Relaxed structures from a DFT study of one K atom on free-standing pristine monolayer 1T-PtS2

They can include metastable forms and reference structures, such as a clean host or a free molecule. Learned potentials proposed many of the starting structures, and made any amorphous part.

A slab (KPt16S32, net moment 1 μB), relaxed in r2SCAN+rVV10:
49
Lattice="14.0943 0 0 -7.0471 12.206 0 0 0 16" pbc="T T F"
S 4.453 2.572 5.545
S 7.874 2.574 5.544
S 0.872 2.542 5.572
S 11.456 2.541 5.573
S -0.883 5.6 5.575
S 2.635 5.593 5.583
S 6.165 5.552 5.553
S 9.694 5.593 5.583
S -2.641 8.647 5.579
S 0.876 8.647 5.579
S 4.401 8.659 5.584
S 7.927 8.659 5.583
S -4.408 11.696 5.577
S -0.882 11.7 5.583
S 2.643 11.696 5.578
S 6.165 11.697 5.578
Pt 2.651 1.532 6.812
Pt 6.164 1.532 6.824
Pt 9.678 1.532 6.812
Pt 13.212 1.523 6.819
Pt 0.886 4.582 6.825
Pt 4.409 4.581 6.822
Pt 7.92 4.581 6.823
Pt 11.443 4.582 6.825
Pt -0.882 7.631 6.829
Pt 2.642 7.63 6.825
Pt 6.165 7.63 6.821
Pt 9.686 7.63 6.825
Pt -2.644 10.683 6.827
Pt 0.879 10.683 6.828
Pt 4.405 10.674 6.829
Pt 7.925 10.674 6.828
S 0.847 0.481 8.096
S 4.406 0.515 8.07
S 7.922 0.516 8.069
S 11.486 0.479 8.098
S -0.883 3.565 8.067
S 2.648 3.559 8.067
S 6.164 3.566 8.07
S 9.681 3.56 8.067
S -2.647 6.614 8.078
S 0.882 6.614 8.078
S 4.406 6.613 8.071
S 7.923 6.613 8.072
S -4.407 9.663 8.074
S -0.883 9.665 8.079
S 2.642 9.663 8.074
S 6.165 9.706 8.108
K 13.215 1.474 10.456

A slab (KPt16S32, net moment 1 μB), relaxed in r2SCAN+rVV10:
49
Lattice="14.0943 0 0 -7.0471 12.206 0 0 0 16" pbc="T T F"
K 2.685 1.497 5.546
S 0.876 2.546 7.933
S 4.41 2.498 7.902
S 7.926 2.543 7.925
S 11.447 2.542 7.921
S -0.883 5.599 7.921
S 2.645 5.601 7.932
S 6.161 5.602 7.93
S 9.687 5.596 7.92
S -2.643 8.648 7.925
S 0.88 8.65 7.926
S 4.399 8.65 7.929
S 7.919 8.647 7.929
S -4.365 11.714 7.904
S -0.919 11.719 7.891
S 2.639 11.696 7.927
S 6.163 11.693 7.931
Pt 2.643 1.525 9.183
Pt 6.169 1.522 9.171
Pt 9.687 1.526 9.174
Pt 13.205 1.523 9.175
Pt 0.88 4.587 9.175
Pt 4.402 4.59 9.187
Pt 7.924 4.58 9.171
Pt 11.448 4.579 9.17
Pt -0.882 7.632 9.174
Pt 2.641 7.636 9.175
Pt 6.16 7.633 9.175
Pt 9.686 7.631 9.171
Pt -2.638 10.68 9.171
Pt 0.878 10.682 9.177
Pt 4.397 10.678 9.175
Pt 7.916 10.676 9.187
S 0.883 0.515 10.428
S 4.404 0.509 10.422
S 7.916 0.517 10.416
S 11.454 0.513 10.416
S -0.887 3.564 10.424
S 2.638 3.555 10.427
S 6.165 3.558 10.421
S 9.689 3.564 10.42
S -2.647 6.611 10.42
S 0.878 6.607 10.416
S 7.924 6.614 10.416
S 2.676 9.644 10.443
S -4.404 9.665 10.421
S -0.894 9.67 10.416
S 4.402 6.674 10.454
S 6.114 9.635 10.454

A slab (KPt16S32, net moment 1 μB), relaxed in r2SCAN+rVV10:
49
Lattice="14.0943 0 0 -7.0471 12.206 0 0 0 16" pbc="T T F"
K 0.879 0.501 5.521
S 0.879 2.499 7.927
S 4.401 2.534 7.948
S 7.926 2.533 7.944
S 11.451 2.534 7.948
S 6.162 5.588 7.944
S 9.69 5.588 7.944
S 7.926 8.64 7.948
S -4.438 11.708 7.927
S 6.195 11.708 7.926
S -0.88 5.594 7.956
S 2.637 5.594 7.956
S -2.637 8.638 7.956
S 0.879 8.638 7.958
S 4.394 8.638 7.956
S -0.878 11.683 7.956
S 2.636 11.683 7.956
Pt 2.642 1.519 9.199
Pt 6.165 1.516 9.196
Pt 9.686 1.516 9.196
Pt 13.209 1.519 9.199
Pt 0.879 4.582 9.21
Pt 4.402 4.572 9.196
Pt 7.926 4.57 9.192
Pt 11.45 4.572 9.196
Pt -0.88 7.623 9.204
Pt 2.637 7.623 9.204
Pt 6.162 7.621 9.196
Pt 9.69 7.621 9.196
Pt -2.633 10.666 9.21
Pt 0.879 10.669 9.204
Pt 4.392 10.667 9.21
Pt 7.926 10.671 9.199
S 0.878 0.501 10.449
S 4.397 0.508 10.445
S 7.926 0.504 10.442
S 11.455 0.508 10.445
S -0.886 3.544 10.445
S 2.644 3.544 10.445
S 6.166 3.554 10.442
S 9.685 3.554 10.442
S -2.648 6.602 10.442
S 4.405 6.602 10.442
S 7.926 6.601 10.442
S -4.415 9.657 10.445
S 6.172 9.657 10.445
S 0.879 6.654 10.479
S -0.84 9.631 10.478
S 2.598 9.631 10.478

A slab (KPt16S32, net moment 1 μB), relaxed in r2SCAN+rVV10:
49
Lattice="14.0943 0 0 -7.0471 12.206 0 0 0 16" pbc="T T F"
K -6.169 10.739 5.548
S 0.879 2.514 7.89
S 4.401 2.557 7.923
S 7.926 2.553 7.916
S 11.451 2.557 7.923
S -0.879 5.607 7.925
S 2.638 5.608 7.924
S 6.161 5.606 7.918
S 9.691 5.606 7.917
S -2.638 8.661 7.928
S 0.879 8.655 7.928
S 4.396 8.66 7.928
S 7.926 8.656 7.928
S -4.439 11.739 7.902
S -0.879 11.704 7.928
S 2.637 11.704 7.928
S 6.199 11.74 7.901
Pt -0.881 1.546 9.169
Pt 2.639 1.546 9.169
Pt 6.165 1.537 9.169
Pt 9.687 1.537 9.169
Pt -2.643 4.59 9.171
Pt 0.879 4.59 9.175
Pt 4.401 4.59 9.171
Pt 7.926 4.588 9.166
Pt -4.399 7.638 9.171
Pt -0.878 7.639 9.173
Pt 2.635 7.639 9.174
Pt 6.156 7.639 9.171
Pt -6.168 10.697 9.18
Pt -2.635 10.687 9.184
Pt 0.879 10.688 9.173
Pt 4.392 10.687 9.185
S 0.879 0.523 10.42
S 4.401 0.525 10.419
S 7.926 0.52 10.414
S 11.451 0.525 10.419
S -0.884 3.562 10.414
S 2.641 3.562 10.414
S 6.168 3.572 10.417
S 9.684 3.573 10.417
S -2.651 6.627 10.412
S 4.409 6.628 10.413
S 7.926 6.62 10.419
S 0.879 6.669 10.443
S -4.413 9.676 10.425
S 6.17 9.677 10.424
S -0.834 9.647 10.451
S 2.59 9.646 10.452

A slab (KPt16S32, net moment 1 μB), relaxed in r2SCAN+rVV10:
49
Lattice="14.0943 0 0 -7.0471 12.206 0 0 0 16" pbc="T T F"
S 4.454 2.574 5.526
S 7.891 2.575 5.526
S 6.172 5.551 5.524
S 6.173 11.705 5.547
S 0.879 2.55 5.558
S 11.467 2.548 5.558
S -0.873 5.603 5.564
S 2.645 5.603 5.562
S 9.7 5.601 5.558
S -2.631 8.651 5.558
S 0.886 8.651 5.564
S 4.406 8.66 5.556
S 7.938 8.66 5.552
S -4.402 11.697 5.553
S -0.873 11.701 5.56
S 2.654 11.696 5.559
Pt -0.874 1.534 6.802
Pt 2.661 1.538 6.791
Pt 6.173 1.536 6.799
Pt 9.686 1.537 6.793
Pt -2.639 4.584 6.808
Pt 0.89 4.583 6.81
Pt 4.414 4.582 6.799
Pt 7.932 4.583 6.798
Pt -4.398 7.633 6.802
Pt -0.874 7.636 6.813
Pt 2.651 7.633 6.809
Pt 6.174 7.621 6.789
Pt -6.158 10.686 6.798
Pt -2.634 10.688 6.804
Pt 0.886 10.689 6.809
Pt 4.41 10.687 6.801
S 4.415 0.52 8.045
S 7.93 0.522 8.048
S 2.659 3.566 8.048
S 6.173 3.568 8.046
S 9.687 3.567 8.047
S 4.417 6.611 8.047
S 7.933 6.612 8.044
S -4.4 9.671 8.05
S 0.856 0.495 8.073
S 11.494 0.496 8.076
S -0.875 3.563 8.056
S -2.64 6.618 8.059
S 0.89 6.617 8.062
S -0.875 9.673 8.06
S 2.654 9.672 8.056
S 6.174 9.707 8.07
K 6.178 11.7 10.477
